Relaxed point defects in Ga4In2O9 (C2/m)

Each is one defect in a periodic cell, named by the atoms that it adds and removes. Nearby atoms may have rearranged, and its site needn't be the most stable one. Unless it was free, the lattice is the bulk crystal's, which may come from another functional.

One O vacancy (Ga24In12O53, charge +2), loosely relaxed in r2SCAN:
89
Lattice="0 9.5133 0 -7.6785 4.7567 5.7836 11.421 0 5.8135" pbc="T T T"
Ga -1.389 3.248 1.232
Ga -1.39 6.263 1.233
Ga -1.509 9.512 1.157
O -0.584 1.589 1.41
O -0.585 7.921 1.409
O -0.356 4.756 1.51
In 1.525 1.613 1.815
Ga 1.593 4.755 1.805
In 1.525 7.898 1.815
O 3.538 4.754 2.438
O -2.844 9.513 2.429
O 3.627 1.48 2.544
O -2.731 3.291 2.533
O -2.732 6.223 2.533
O 3.627 8.03 2.543
O 1.398 3.278 3.259
O 1.398 6.233 3.259
O 1.531 9.512 3.341
In 3.495 3.123 3.935
In 3.495 6.387 3.935
Ga -2.911 4.757 4.008
In -2.842 7.907 3.977
Ga 3.483 9.512 3.998
In -2.842 11.119 3.976
O 5.642 3.133 4.295
O -0.964 4.756 4.324
O 5.642 6.376 4.294
O -0.737 7.915 4.346
O 5.456 9.512 4.276
O -0.737 11.112 4.347
Ga 6.531 4.755 4.502
Ga 6.491 1.507 4.586
Ga 0.09 3.244 4.594
Ga 0.09 6.269 4.593
Ga 6.489 8.003 4.586
Ga 0.19 9.513 4.608
O 3.249 4.755 5.217
O -3.269 6.236 5.197
O 3.167 8.038 5.232
O -3.249 9.513 5.229
O 9.521 9.513 5.163
O 3.163 10.987 5.232
O -3.269 12.789 5.196
O 9.389 3.359 5.31
O 9.387 6.153 5.31
O -5.731 4.755 6.344
O 6.988 1.464 6.363
O 0.61 3.34 6.38
O 6.404 4.755 6.363
O 0.609 6.172 6.379
O -5.76 8.046 6.365
O 6.988 8.05 6.363
O 0.678 9.512 6.355
O -5.76 10.979 6.365
Ga 4.41 4.757 6.575
Ga -2.79 6.312 6.963
Ga 3.645 7.992 7.004
Ga -2.778 9.511 6.971
Ga 3.643 11.038 7.003
Ga -2.79 12.71 6.961
O -1.858 7.905 7.233
O -1.859 11.116 7.232
O -1.808 4.754 7.254
O 4.675 9.515 7.306
O 4.472 3.134 7.404
O 4.473 6.381 7.403
Ga 0.026 4.756 7.526
In 0.254 7.88 7.579
Ga 6.618 9.514 7.609
In 0.253 11.144 7.579
In 6.636 3.076 7.688
In 6.635 6.438 7.686
O 2.337 8.014 8.374
O 2.336 11.012 8.373
O 0.184 6.163 9.014
O 0.182 12.86 9.014
O 6.561 4.757 9.139
O 6.456 8.062 9.08
O 0.234 9.513 9.11
O 6.456 10.964 9.08
Ga 2.154 9.514 9.798
In 2.19 6.495 9.9
In 2.188 12.53 9.902
O 4.078 9.513 10.14
O 4.277 6.362 10.18
O 4.276 12.665 10.181
Ga 5.212 4.756 10.415
Ga 5.148 8.003 10.417
Ga 5.148 11.023 10.418

One O vacancy (Ga24In12O53, charge +1, atomic moments summing to 0.6 μB), loosely relaxed in r2SCAN:
89
Lattice="0 9.5133 0 -7.6785 4.7567 5.7836 11.421 0 5.8135" pbc="T T T"
Ga -1.384 3.231 1.175
Ga -1.384 6.284 1.174
Ga -1.506 9.514 1.173
O -0.569 1.586 1.45
O -0.365 4.757 1.48
O -0.568 7.928 1.451
In 1.534 1.615 1.815
Ga 1.582 4.755 1.814
In 1.535 7.896 1.816
O -2.845 9.513 2.448
O 3.632 1.482 2.545
O -2.716 3.286 2.505
O 3.533 4.754 2.453
O -2.716 6.227 2.504
O 3.634 8.026 2.545
O 1.396 3.279 3.265
O 1.395 6.231 3.266
O 1.531 9.512 3.348
In 3.491 3.124 3.946
In 3.49 6.385 3.946
Ga -2.889 4.755 3.983
In -2.841 7.904 3.973
Ga 3.482 9.511 3.997
In -2.841 11.12 3.973
O 5.622 3.134 4.306
O -0.956 4.756 4.303
O 5.621 6.375 4.307
O -0.742 7.918 4.35
O 5.437 9.512 4.295
O -0.741 11.108 4.351
Ga 6.506 4.755 4.516
Ga 6.482 1.508 4.593
Ga 0.086 3.24 4.597
Ga 0.084 6.272 4.597
Ga 6.48 8.001 4.592
Ga 0.188 9.512 4.613
O 9.446 3.295 5.24
O 3.255 4.754 5.238
O -3.247 6.229 5.188
O 9.45 6.223 5.238
O 3.152 8.038 5.231
O -3.256 9.512 5.228
O 9.408 9.515 5.243
O 3.15 10.984 5.231
O -3.247 12.794 5.188
O 6.964 1.467 6.373
O 0.597 3.328 6.375
O -5.68 4.755 6.361
O 6.381 4.755 6.377
O 0.595 6.185 6.374
O 6.964 8.048 6.372
O -5.743 8.054 6.377
O 0.653 9.512 6.361
O -5.745 10.97 6.377
Ga 4.358 4.756 6.648
Ga -2.779 6.306 6.962
Ga 3.635 8.001 7.002
Ga -2.797 9.511 6.973
Ga 3.634 11.026 7.002
Ga -2.778 12.716 6.962
O -1.793 4.755 7.247
O -1.873 7.911 7.23
O -1.873 11.11 7.229
O 4.678 9.514 7.303
O 4.483 3.108 7.415
O 4.485 6.406 7.413
Ga 0.06 4.756 7.545
In 0.241 7.885 7.597
Ga 6.618 9.514 7.614
In 0.239 11.14 7.595
In 6.64 3.077 7.691
In 6.641 6.436 7.688
O 2.327 8.035 8.351
O 2.326 10.991 8.35
O 0.118 6.185 9.004
O 0.114 12.837 9.002
O 6.583 4.757 9.142
O 6.463 8.06 9.087
O 0.213 9.514 9.129
O 6.463 10.966 9.088
In 2.226 6.372 9.779
Ga 2.161 9.514 9.79
In 2.226 12.66 9.774
O 4.099 9.512 10.133
O 4.316 6.357 10.226
O 4.317 12.669 10.226
Ga 5.245 4.756 10.432
Ga 5.153 8.003 10.428
Ga 5.153 11.022 10.429

One Ga vacancy (Ga23In12O54, charge -3), loosely relaxed in r2SCAN:
89
Lattice="0 9.5133 0 -7.6785 4.7567 5.7836 11.421 0 5.8135" pbc="T T T"
Ga -1.374 3.235 1.243
Ga -1.356 6.288 1.221
Ga -1.452 9.497 1.211
O -0.575 1.584 1.455
O -0.37 4.76 1.488
O -0.515 7.92 1.459
Ga 1.601 4.724 1.834
In 1.544 1.656 1.868
In 1.651 7.913 1.856
O 3.603 4.813 2.428
O -2.855 9.47 2.424
O 3.68 1.46 2.548
O -2.773 3.266 2.455
O -2.722 6.268 2.511
O 3.568 8.065 2.684
O 1.487 3.308 3.119
O 1.375 6.217 3.254
O 1.456 9.569 3.374
In 3.403 3.157 3.947
In 3.509 6.413 3.935
In -2.901 11.104 3.93
Ga -2.909 4.769 3.957
In -2.837 7.875 4.036
Ga 3.456 9.481 3.97
O 5.568 3.163 4.342
O 5.629 6.341 4.342
O 5.426 9.517 4.314
O -1.053 4.754 4.402
O -0.737 7.896 4.399
O -0.894 11.126 4.464
Ga 6.41 1.531 4.582
Ga 6.504 4.74 4.591
Ga 0.092 6.164 4.613
Ga 6.429 7.991 4.557
Ga 0.107 9.6 4.642
O -3.112 12.797 5.137
O 3.193 4.794 5.23
O -3.35 6.211 5.218
O -3.351 9.498 5.221
O 3.198 10.969 5.226
O 9.529 3.291 5.273
O 9.533 6.215 5.261
O 3.155 8.047 5.296
O 9.496 9.51 5.275
Ga -1.316 3.246 5.789
O 6.975 4.752 6.342
O -5.776 8.046 6.292
O 6.943 8.048 6.342
O 6.939 1.455 6.355
O 0.478 3.281 6.446
O -5.815 4.794 6.356
O 0.726 6.212 6.366
O 0.727 9.499 6.363
O -5.823 10.969 6.362
Ga -2.73 9.598 6.941
Ga 3.569 4.771 6.981
Ga -2.717 6.163 6.971
Ga 3.648 7.98 7.033
Ga 3.656 11.023 6.988
O -1.727 11.126 7.113
O -1.571 4.751 7.177
O -1.886 7.893 7.184
O 4.478 3.162 7.269
O 4.509 6.346 7.294
O 4.685 9.506 7.321
In 0.213 7.874 7.549
In 6.587 3.132 7.599
Ga 0.286 4.771 7.625
In 6.623 6.381 7.596
Ga 6.627 9.493 7.59
In 0.275 11.101 7.659
O 2.24 4.754 8.276
O 2.338 8.019 8.37
O 2.372 10.987 8.366
O 6.458 8.018 9.03
O 6.423 10.987 9.035
O 6.554 4.756 9.121
O 0.096 6.269 9.074
O 0.15 12.781 9.127
O 0.229 9.469 9.163
In 2.174 6.379 9.803
Ga 2.167 9.495 9.813
In 2.209 12.649 9.802
O 4.287 6.347 10.106
O 4.11 9.506 10.08
O 4.318 12.677 10.131
Ga 5.228 4.772 10.419
Ga 5.15 7.98 10.369
Ga 5.138 11.024 10.414

One Ga vacancy (Ga23In12O54, charge -2, atomic moments summing to 0.9 μB), loosely relaxed in r2SCAN:
89
Lattice="0 9.5133 0 -7.6785 4.7567 5.7836 11.421 0 5.8135" pbc="T T T"
Ga -1.379 3.227 1.24
Ga -1.358 6.285 1.218
Ga -1.453 9.497 1.228
O -0.381 4.754 1.507
O -0.52 7.915 1.482
O -0.587 1.582 1.57
In 1.558 1.656 1.841
Ga 1.584 4.72 1.839
In 1.648 7.901 1.843
O 3.612 4.825 2.438
O -2.858 9.487 2.44
O 3.681 1.455 2.546
O -2.771 3.252 2.462
O -2.728 6.262 2.511
O 3.573 8.062 2.676
O 1.482 3.307 3.121
O 1.371 6.214 3.259
O 1.442 9.577 3.367
Ga -2.936 4.786 3.924
In -2.939 11.113 3.945
In 3.404 3.146 3.96
In 3.493 6.413 3.961
In -2.843 7.876 4.012
Ga 3.471 9.478 3.961
O 5.64 6.34 4.229
O 5.574 3.158 4.318
O 5.435 9.509 4.292
O -1.063 4.786 4.394
O -0.737 7.886 4.411
Ga 6.41 1.527 4.583
Ga 6.503 4.74 4.573
Ga 0.109 6.182 4.623
Ga 6.433 7.983 4.56
Ga 0.167 9.517 4.674
O -0.924 11.048 4.667
O -3.081 3.314 5.14
O 3.179 4.785 5.234
O -3.358 6.218 5.211
O -3.391 9.484 5.199
O 3.191 10.961 5.221
O 9.531 3.286 5.276
O 9.535 6.208 5.263
O 3.147 8.054 5.296
O 9.512 9.518 5.29
Ga -1.309 3.438 5.793
O 6.963 4.759 6.324
O 6.945 8.042 6.337
O -5.769 8.052 6.287
O 6.94 1.45 6.352
O 0.467 3.315 6.445
O -5.802 4.785 6.353
O 0.733 6.222 6.375
O 0.761 9.486 6.389
O -5.815 10.961 6.363
Ga -2.796 9.518 6.913
O -1.708 11.061 6.925
Ga 3.566 4.767 6.986
Ga -2.736 6.178 6.965
Ga 3.641 7.986 7.034
Ga 3.667 11.022 6.983
O -1.56 4.787 7.189
O -1.89 7.886 7.174
O 4.481 3.163 7.258
O 4.502 6.348 7.272
O 4.689 9.504 7.313
In 6.587 3.133 7.582
In 6.609 6.378 7.587
In 0.216 7.877 7.577
Ga 6.621 9.491 7.586
In 0.316 11.118 7.64
Ga 0.311 4.787 7.659
O 2.247 4.754 8.289
O 2.344 8.018 8.383
O 2.386 10.997 8.364
O 6.453 8.018 9.014
O 6.411 10.998 9.036
O 6.55 4.754 9.11
O 0.102 6.262 9.075
O 0.232 9.491 9.146
O 0.148 12.767 9.123
In 2.189 6.379 9.81
Ga 2.175 9.493 9.814
In 2.211 12.648 9.817
O 4.296 6.349 10.126
O 4.108 9.505 10.083
O 4.316 12.678 10.144
Ga 5.233 4.768 10.414
Ga 5.156 7.987 10.364
Ga 5.129 11.022 10.416

One In vacancy (Ga24In11O54, charge -3), loosely relaxed in r2SCAN:
89
Lattice="0 9.5133 0 -7.6785 4.7567 5.7836 11.421 0 5.8135" pbc="T T T"
Ga -1.328 3.235 1.223
Ga -1.398 6.301 1.187
Ga -1.444 9.531 1.192
O -0.507 1.59 1.446
O -0.369 4.796 1.435
O -0.553 7.929 1.444
Ga 1.605 4.757 1.822
In 1.586 7.906 1.822
In 1.679 1.677 1.913
O 3.456 4.893 2.346
O -2.818 9.525 2.445
O 3.668 1.318 2.504
O -2.681 3.269 2.541
O -2.703 6.252 2.54
O 3.662 7.966 2.551
O 1.232 3.33 3.093
O 1.343 6.284 3.227
O 1.508 9.48 3.331
Ga -2.842 4.751 4.009
In 3.483 6.229 3.987
In -2.844 7.895 3.994
Ga 3.472 9.575 4.014
In -2.804 11.144 3.989
O -0.917 4.751 4.343
O -0.746 7.937 4.335
O 5.428 9.512 4.346
O 5.643 3.191 4.358
O 5.622 6.337 4.375
O -0.701 11.131 4.39
Ga 6.379 1.573 4.604
Ga 0.247 3.26 4.6
Ga 6.526 4.729 4.63
Ga 0.104 6.289 4.608
Ga 6.436 7.986 4.615
Ga 0.21 9.524 4.627
O -3.202 6.21 5.225
O 9.526 6.239 5.227
O 3.172 8.003 5.193
O -3.232 9.527 5.219
O -3.221 12.802 5.241
O 9.57 3.291 5.25
O 2.792 4.815 5.275
O 9.508 9.514 5.255
O 2.938 10.847 5.28
O -5.743 8.056 6.307
O -5.823 11.003 6.319
O 6.971 1.46 6.377
O 0.596 3.289 6.404
O -5.779 4.791 6.351
O 7.06 4.772 6.381
O 0.525 6.245 6.401
O 6.981 8.044 6.385
O 0.594 9.469 6.391
Ga 3.504 4.729 6.884
Ga 3.63 11.045 6.905
Ga -2.724 6.249 7.03
Ga 3.647 7.98 6.959
Ga -2.839 9.494 7.007
Ga -2.702 12.712 7.024
O 4.492 6.323 7.238
O -1.886 7.906 7.19
O -1.841 11.074 7.24
O 4.482 3.168 7.273
O -1.664 4.723 7.294
O 4.688 9.508 7.297
In 6.601 3.143 7.606
Ga 0.262 4.755 7.608
In 6.588 6.369 7.632
Ga 6.629 9.521 7.606
In 0.258 11.119 7.609
In 0.185 7.889 7.666
O 2.205 4.762 8.26
O 2.344 8.021 8.332
O 2.358 11.002 8.343
O 0.084 6.226 9.077
O 6.471 8.031 9.056
O 6.479 11.012 9.058
O 0.088 12.772 9.072
O 6.606 4.749 9.161
O 0.245 9.525 9.163
In 2.203 12.661 9.75
In 2.192 6.374 9.768
Ga 2.182 9.519 9.78
O 4.315 6.356 10.085
O 4.123 9.52 10.065
O 4.309 12.698 10.122
Ga 5.237 4.772 10.416
Ga 5.141 7.995 10.388
Ga 5.138 11.052 10.371

One In vacancy (Ga24In11O54, charge -2, atomic moments summing to 0.8 μB), loosely relaxed in r2SCAN:
89
Lattice="0 9.5133 0 -7.6785 4.7567 5.7836 11.421 0 5.8135" pbc="T T T"
Ga -1.333 3.237 1.225
Ga -1.402 6.298 1.195
Ga -1.45 9.535 1.2
O -0.558 7.93 1.449
O -0.509 1.593 1.453
O -0.369 4.795 1.454
Ga 1.604 4.751 1.831
In 1.573 7.91 1.816
In 1.668 1.68 1.913
O 3.465 4.875 2.369
O -2.827 9.523 2.45
O 3.672 1.337 2.517
O -2.685 3.27 2.544
O -2.708 6.254 2.546
O 3.671 7.983 2.538
O 1.252 3.329 3.131
O 1.366 6.288 3.247
O 1.52 9.483 3.345
In 3.505 6.26 3.948
Ga -2.862 4.756 4.006
In -2.862 7.896 3.998
Ga 3.496 9.539 3.954
In -2.828 11.139 3.988
O -0.935 4.76 4.343
O -0.756 7.935 4.347
O 5.426 9.517 4.34
O 5.619 3.192 4.355
O 5.617 6.339 4.37
O -0.724 11.119 4.388
Ga 6.387 1.582 4.591
Ga 0.191 3.253 4.591
Ga 6.525 4.723 4.617
Ga 0.091 6.29 4.599
Ga 6.439 7.989 4.613
Ga 0.194 9.52 4.62
O -3.214 6.214 5.232
O 9.516 6.234 5.235
O 3.177 8.014 5.192
O -3.246 9.525 5.227
O -3.23 12.804 5.234
O 9.558 3.293 5.256
O 2.813 4.807 5.288
O 9.493 9.518 5.264
O 2.959 10.837 5.288
O -5.752 8.058 6.316
O -5.816 11 6.331
O 6.963 1.458 6.367
O 0.599 3.286 6.391
O -5.777 4.795 6.355
O 7.048 4.772 6.371
O 0.606 6.228 6.375
O 6.97 8.045 6.382
O 0.666 9.487 6.371
Ga 3.527 4.719 6.942
Ga -2.721 6.264 7.029
Ga 3.65 7.969 6.969
Ga -2.838 9.49 7.009
Ga 3.646 11.033 6.966
Ga -2.689 12.721 7.003
O 4.492 3.157 7.241
O 4.49 6.313 7.215
O -1.86 7.911 7.185
O -1.845 11.076 7.238
O -1.659 4.736 7.285
O 4.683 9.5 7.287
In 6.623 3.141 7.601
Ga 0.263 4.751 7.605
In 6.597 6.369 7.629
In 0.216 7.891 7.636
Ga 6.634 9.52 7.604
In 0.248 11.121 7.609
O 2.208 4.753 8.265
O 2.349 8.017 8.334
O 2.354 11.009 8.347
O 0.086 6.233 9.056
O 6.457 8.031 9.051
O 0.244 9.521 9.148
O 6.466 11.011 9.052
O 0.087 12.776 9.067
O 6.596 4.75 9.153
In 2.184 6.375 9.783
Ga 2.176 9.517 9.792
In 2.193 12.661 9.777
O 4.308 6.355 10.08
O 4.117 9.523 10.068
O 4.307 12.697 10.114
Ga 5.234 4.774 10.419
Ga 5.134 7.995 10.393
Ga 5.138 11.051 10.381

One interstitial O atom (Ga24In12O55, charge -2), loosely relaxed in r2SCAN:
91
Lattice="0 9.5133 0 -7.6785 4.7567 5.7836 11.421 0 5.8135" pbc="T T T"
O 0.004 2.29 0.001
Ga -1.307 3.136 1.081
Ga -1.443 6.22 1.215
Ga -1.5 9.44 1.258
O -0.343 4.74 1.469
O -0.565 7.848 1.459
In 1.387 1.681 1.709
Ga 1.614 4.769 1.774
In 1.545 7.914 1.803
O -0.827 1.418 2.098
O -2.938 9.39 2.425
O 3.625 1.488 2.518
O -2.661 3.304 2.458
O 3.557 4.814 2.479
O 3.651 8.05 2.504
O -2.747 6.237 2.555
O 1.395 3.279 3.223
O 1.409 6.274 3.254
O 1.516 9.558 3.305
In -2.651 11.128 3.815
In 3.517 3.148 3.925
Ga -2.843 4.735 3.946
Ga 3.461 9.557 3.934
In 3.503 6.4 4.019
In -2.918 7.885 4.005
O 5.631 3.182 4.349
O -0.894 4.789 4.307
O 5.611 6.364 4.295
O -0.754 7.967 4.347
O 5.414 9.527 4.305
Ga 6.466 1.531 4.606
Ga 0.166 3.296 4.64
Ga 6.553 4.789 4.643
Ga 0.1 6.334 4.602
Ga 6.434 7.992 4.639
Ga 0.222 9.54 4.633
O -0.672 11.167 4.686
O 9.19 3.37 5.228
O 3.019 4.725 5.205
O -3.202 6.187 5.219
O 3.068 8.123 5.172
O -3.135 9.592 5.177
O 3.139 11.014 5.213
O -3.128 12.769 5.17
O 9.468 6.241 5.252
O 9.565 9.535 5.297
O -5.824 4.777 6.299
O -5.725 10.999 6.343
O 6.942 1.431 6.375
O 0.674 3.368 6.421
O 6.876 4.836 6.415
O 0.601 6.259 6.38
O 6.865 8.013 6.424
O -5.441 8.129 6.364
O 0.718 9.485 6.387
O 4.411 6.405 6.905
Ga -2.813 9.542 6.949
Ga 3.515 4.779 6.96
Ga -2.725 6.285 6.988
Ga 3.577 8.051 6.952
Ga 3.64 11.091 6.991
Ga -2.694 12.746 6.954
O 4.495 3.208 7.245
O -1.889 7.935 7.243
O -1.673 4.768 7.288
O 4.634 9.545 7.287
O -1.87 11.117 7.296
In 6.658 3.131 7.589
Ga 6.582 9.493 7.648
In 0.237 11.158 7.575
Ga 0.28 4.801 7.659
In 0.225 7.906 7.668
In 6.391 6.37 7.777
O 2.223 4.799 8.288
O 2.331 11.031 8.339
O 2.348 8.036 8.369
O 6.487 10.995 9.037
O 0.115 6.247 9.075
O 6.401 8.059 9.135
O 0.186 9.571 9.116
O 0.09 12.807 9.089
O 6.676 4.638 9.17
O 4.562 6.176 9.493
Ga 2.132 9.527 9.818
In 2.197 12.671 9.792
In 2.356 6.437 9.883
O 4.087 9.498 10.127
O 4.306 12.607 10.134
Ga 5.238 4.687 10.338
Ga 5.186 10.979 10.379
Ga 5.05 7.893 10.514

One interstitial O atom (Ga24In12O55, charge -1, atomic moments summing to 0.9 μB), loosely relaxed in r2SCAN:
91
Lattice="0 9.5133 0 -7.6785 4.7567 5.7836 11.421 0 5.8135" pbc="T T T"
O 0.001 2.097 0.002
Ga -1.341 3.165 1.086
Ga -1.418 6.234 1.205
Ga -1.491 9.461 1.236
O -0.343 4.725 1.453
O -0.555 7.872 1.456
In 1.506 1.661 1.744
Ga 1.611 4.772 1.793
In 1.555 7.91 1.803
O -0.73 1.498 1.985
O -2.894 9.456 2.443
O 3.645 1.492 2.531
O -2.682 3.292 2.476
O 3.55 4.801 2.48
O -2.725 6.249 2.545
O 3.652 8.046 2.524
O 1.403 3.278 3.23
O 1.405 6.267 3.25
O 1.525 9.546 3.315
In -2.772 11.147 3.888
In 3.513 3.152 3.957
Ga -2.854 4.751 3.952
In 3.506 6.398 4.009
In -2.896 7.901 4.002
Ga 3.469 9.542 3.964
O -0.91 4.781 4.292
O 5.612 6.368 4.31
O -0.751 7.955 4.341
O 5.416 9.525 4.308
O 5.626 3.181 4.352
Ga 6.457 1.531 4.611
Ga 0.133 3.271 4.61
Ga 6.549 4.787 4.628
Ga 0.097 6.318 4.597
Ga 6.443 7.996 4.627
Ga 0.207 9.535 4.619
O -0.726 11.143 4.557
O 9.236 3.36 5.226
O 3.044 4.746 5.223
O -3.203 6.203 5.215
O 9.484 6.235 5.248
O 3.097 8.098 5.206
O -3.187 9.573 5.205
O 3.141 11.003 5.221
O -3.175 12.801 5.19
O 9.521 9.525 5.29
O -5.778 4.768 6.303
O -5.746 10.992 6.345
O 6.945 1.445 6.38
O 0.646 3.342 6.387
O 6.929 4.817 6.389
O 0.599 6.248 6.373
O 6.915 8.042 6.404
O -5.492 8.118 6.366
O 0.693 9.504 6.37
Ga 3.532 4.775 6.973
Ga -2.716 6.288 6.984
O 4.465 6.382 7.032
Ga 3.609 8.025 6.984
Ga -2.808 9.543 6.966
Ga 3.645 11.071 6.997
Ga -2.702 12.753 6.967
O 4.492 3.195 7.249
O -1.884 7.937 7.241
O -1.675 4.768 7.286
O 4.651 9.535 7.302
O -1.871 11.123 7.283
In 6.636 3.145 7.592
Ga 0.271 4.786 7.629
In 0.229 7.91 7.637
Ga 6.595 9.506 7.641
In 0.235 11.155 7.584
In 6.51 6.389 7.708
O 2.216 4.788 8.279
O 2.335 11.023 8.342
O 2.338 8.035 8.363
O 6.465 11.006 9.048
O 6.635 4.699 9.15
O 0.095 6.25 9.063
O 6.424 8.049 9.119
O 0.191 9.559 9.114
O 0.089 12.804 9.07
O 4.47 6.255 9.605
In 2.238 6.418 9.849
Ga 2.131 9.53 9.8
In 2.185 12.665 9.79
O 4.084 9.481 10.14
O 4.295 12.63 10.136
Ga 5.232 4.705 10.358
Ga 5.156 10.991 10.387
Ga 5.083 7.922 10.506

One interstitial Ga atom (Ga25In12O54, charge +3), loosely relaxed in r2SCAN:
91
Lattice="0 9.5133 0 -7.6785 4.7567 5.7836 11.421 0 5.8135" pbc="T T T"
Ga -1.262 3.131 1.059
Ga -1.259 6.4 1.057
O -0.458 1.481 1.302
O -0.459 8.052 1.3
O -0.408 4.765 1.495
Ga 1.564 4.763 1.841
In 1.533 1.674 1.993
In 1.529 7.855 1.996
O -2.608 3.15 2.425
O -2.608 6.385 2.421
O 3.523 4.762 2.483
O -3.11 9.517 2.531
O 3.653 1.48 2.57
O 3.651 8.043 2.574
O 1.405 3.328 3.321
O 1.404 6.199 3.324
Ga -2.539 4.772 3.421
O 1.516 9.521 3.386
In 3.528 3.166 4.011
In 3.524 6.358 4.016
In -2.889 7.876 4.023
Ga 3.49 9.518 4.008
In -2.884 11.162 4.019
O -0.939 4.764 4.333
O -0.793 7.899 4.31
O 5.431 9.515 4.321
O -0.792 11.14 4.314
O 5.637 3.173 4.392
O 5.633 6.349 4.388
Ga 6.448 7.984 4.548
Ga 6.444 1.533 4.553
Ga 0.099 3.229 4.634
Ga 6.589 4.763 4.616
Ga 0.101 6.299 4.639
Ga 0.104 9.519 4.583
Ga -4.653 4.747 5.057
O 9.507 3.281 5.168
O 9.518 6.249 5.163
O 3.14 8.052 5.214
O -3.301 9.519 5.22
O 9.582 9.518 5.188
O 3.145 10.987 5.21
O 3.139 4.761 5.28
O -3.366 6.146 5.268
O -3.376 12.865 5.283
O 7.113 1.393 6.324
O 7.122 8.113 6.312
O 0.603 9.516 6.313
O 0.603 3.294 6.378
O -5.836 4.764 6.401
O 7.045 4.762 6.373
O 0.599 6.23 6.383
O -5.763 8.036 6.424
O -5.774 11.006 6.428
Ga 8.403 9.507 6.537
Ga 3.639 4.762 7.01
Ga -2.7 6.286 7.04
Ga 3.643 7.983 6.958
Ga -2.845 9.515 6.978
Ga 3.644 11.053 6.955
Ga -2.703 12.737 7.047
O -1.894 7.926 7.2
O -1.89 11.101 7.209
O 4.536 3.141 7.283
O -1.687 4.755 7.274
O 4.536 6.381 7.279
O 4.682 9.518 7.259
In 6.631 3.121 7.573
Ga 0.256 4.759 7.584
In 6.629 6.407 7.571
In 0.214 7.922 7.581
In 0.22 11.115 7.577
O 2.226 4.764 8.205
Ga 6.285 9.526 8.167
O 2.338 8.084 8.271
O 2.339 10.954 8.268
O 0.09 6.237 9.023
O 0.093 12.799 9.019
O 6.856 4.764 9.062
O 0.221 9.52 9.11
O 6.352 7.906 9.166
O 6.354 11.138 9.17
In 2.207 6.431 9.599
In 2.218 12.61 9.594
Ga 2.18 9.519 9.75
O 4.152 9.522 10.097
O 4.197 6.241 10.288
O 4.209 12.811 10.285
Ga 5.006 7.887 10.533
Ga 5.005 11.156 10.533
Ga 3.745 4.768 11.592

One interstitial Ga atom (Ga25In12O54, charge +1), loosely relaxed in r2SCAN:
91
Lattice="0 9.5133 0 -7.6785 4.7567 5.7836 11.421 0 5.8135" pbc="T T T"
Ga -1.277 3.113 1.026
Ga -1.274 6.401 1.029
Ga -1.477 9.515 1.189
O -0.431 1.521 1.402
O -0.431 7.995 1.403
In 1.679 1.601 1.724
O -0.556 4.756 1.681
In 1.678 7.915 1.726
Ga 1.558 4.757 1.855
O -2.627 3.088 2.349
O 3.539 4.757 2.425
O -2.626 6.425 2.35
O -2.814 9.513 2.46
O 3.694 1.466 2.584
O 3.695 8.045 2.586
O 1.479 3.232 3.207
Ga -2.11 4.756 3.25
O 1.479 6.285 3.208
O 1.551 9.514 3.253
In 3.555 3.148 3.98
In 3.554 6.365 3.983
In -2.846 7.867 3.987
Ga 3.474 9.513 4.019
In -2.844 11.16 3.987
O 5.424 9.515 4.287
O 5.64 3.177 4.383
O -0.618 4.759 4.391
O 5.639 6.339 4.383
O -0.725 7.894 4.357
O -0.723 11.139 4.358
Ga 0.192 9.516 4.533
Ga 6.452 1.519 4.605
Ga 0.292 3.169 4.631
Ga 6.602 4.758 4.614
Ga 0.288 6.349 4.63
Ga 6.451 7.996 4.604
Ga -3.847 4.752 4.799
O 9.495 3.313 5.167
O 3.06 4.756 5.221
O 9.493 6.202 5.17
O 3.13 8.042 5.222
O -3.233 9.513 5.213
O 9.54 9.515 5.231
O 3.127 10.985 5.221
O -3.513 6.498 5.515
O -3.516 12.521 5.519
O -5.559 4.756 6.079
O -5.96 8.096 6.347
O 0.696 9.515 6.276
O -5.973 10.933 6.348
O 6.992 1.447 6.356
O 0.723 3.273 6.402
O 7.064 4.757 6.37
O 0.718 6.244 6.401
O 6.991 8.066 6.355
Ga 3.563 4.756 6.963
Ga 3.674 7.99 6.979
Ga -2.779 9.512 6.956
Ga 3.672 11.037 6.979
Ga -2.612 6.336 7.115
Ga -2.613 12.685 7.116
O 4.501 3.167 7.223
O -1.639 4.754 7.189
O 4.5 6.345 7.225
O -1.802 7.968 7.312
O 4.711 9.514 7.273
O -1.8 11.055 7.313
In 6.615 3.13 7.583
Ga 0.295 4.758 7.57
In 6.616 6.384 7.584
In 0.289 7.933 7.571
Ga 6.663 9.512 7.598
In 0.29 11.097 7.571
O 2.228 4.758 8.255
O 2.354 8.043 8.302
O 2.354 10.986 8.303
O 0.05 6.237 9.01
O 6.469 8.006 9.049
O 6.47 11.021 9.049
O 0.05 12.79 9.01
O 6.273 4.756 9.11
O 0.248 9.515 9.111
In 2.099 6.39 9.722
Ga 2.192 9.516 9.712
In 2.096 12.639 9.724
O 4.175 6.434 10.138
O 4.104 9.514 10.059
O 4.173 12.595 10.135
Ga 4.837 4.757 10.31
Ga 5.138 8.007 10.353
Ga 5.136 11.023 10.352
